Relaxed surfaces of SrNaSiTe3 (C2/m)

Miller indices refer to the conventional cell with roughly a = 7.8 Å, b = 13.4 Å, c = 8.5 Å, beta = 107.0°. A slab's termination, or an adsorbate's site, needn't be the most stable one. Unless it was free, the lattice is the bulk crystal's, which may come from another functional.

A (001) slab (4 Na, 4 Si, 4 Sr and 12 Te atoms), relaxed in r2SCAN:
24
Lattice="7.7263 0 0 -3.7818 6.7374 0 0 0 31.6235" pbc="T T F"
Na -0.978 6.713 8.217
Te 1.181 2.072 9.711
Te 5.098 4.65 9.723
Te 1.564 6.729 9.839
Si 0.023 0.001 10.57
Sr 3.873 2.261 11.754
Sr 0.054 4.476 11.767
Si 0.006 0.008 12.925
Te 2.393 -0.001 13.736
Te 6.546 2.082 13.735
Te 2.754 4.698 13.786
Na 5.112 0.078 15.812
Na -2.431 4.5 15.811
Te 3.871 6.618 17.838
Te 3.861 2.496 17.889
Te 0.287 4.579 17.888
Si 2.675 4.571 18.699
Sr 2.626 0.102 19.856
Sr -1.192 2.317 19.869
Si 2.657 4.577 21.054
Te 5.061 4.587 21.785
Te 1.5 2.506 21.912
Te 1.527 6.665 21.901
Na -0.123 4.603 23.407

A (001) slab (4 Na, 4 Si, 4 Sr and 12 Te atoms), relaxed in r2SCAN with the first 11 atoms held:
24
Lattice="7.7263 0 0 -3.7818 6.7374 0 0 0 29.6055" pbc="T T F"
Sr 3.876 2.254 11.756
Sr 0.069 4.483 11.756
Si 0 0.001 12.933
Te 6.549 2.083 13.733
Te -1.389 6.731 13.733
Te 2.747 4.693 13.794
Na 5.105 0.085 15.812
Na -2.425 4.493 15.812
Te 3.878 6.623 17.83
Te 3.857 2.495 17.891
Te 0.288 4.585 17.891
Na 6.34 2.334 8.126
Na -1.068 6.671 8.126
Te 1.231 2.102 9.644
Te 5.104 4.61 9.701
Te 1.521 6.707 9.701
Si 0.006 0.01 10.556
Si 2.681 4.579 18.718
Sr 2.623 0.091 19.944
Sr -1.204 2.332 19.944
Si 2.68 4.578 21.066
Te 1.491 2.546 21.901
Te 5.036 4.59 21.899
Te 1.538 6.638 21.899

A (110) slab (4 Na, 4 Si, 4 Sr and 12 Te atoms), relaxed in r2SCAN:
24
Lattice="7.7263 0 0 -1.264 8.3942 0 0 0 26.9534" pbc="T T F"
Te -0.041 6.977 7.651
Sr 3.882 0.425 8.211
Te 6.461 2.449 8.723
Na 1.116 4.495 9.188
Te 4.123 6.406 9.708
Si 6.529 7.25 9.849
Si -0.051 1.12 10.465
Te 2.362 1.926 10.64
Na 5.161 3.847 11.325
Te -0.074 5.937 11.705
Sr 2.623 7.812 12.39
Te 6.57 1.353 12.729
Te 3.836 5.309 14.225
Sr 6.52 7.243 14.564
Te 2.754 0.724 15.249
Na 5.246 2.815 15.629
Te 0.319 4.735 16.314
Si 2.731 5.541 16.488
Si 2.614 7.805 17.104
Te 6.284 0.255 17.246
Na 1.564 2.166 17.765
Te 3.946 4.213 18.23
Sr 6.524 6.236 18.742
Te 1.458 8.079 19.302
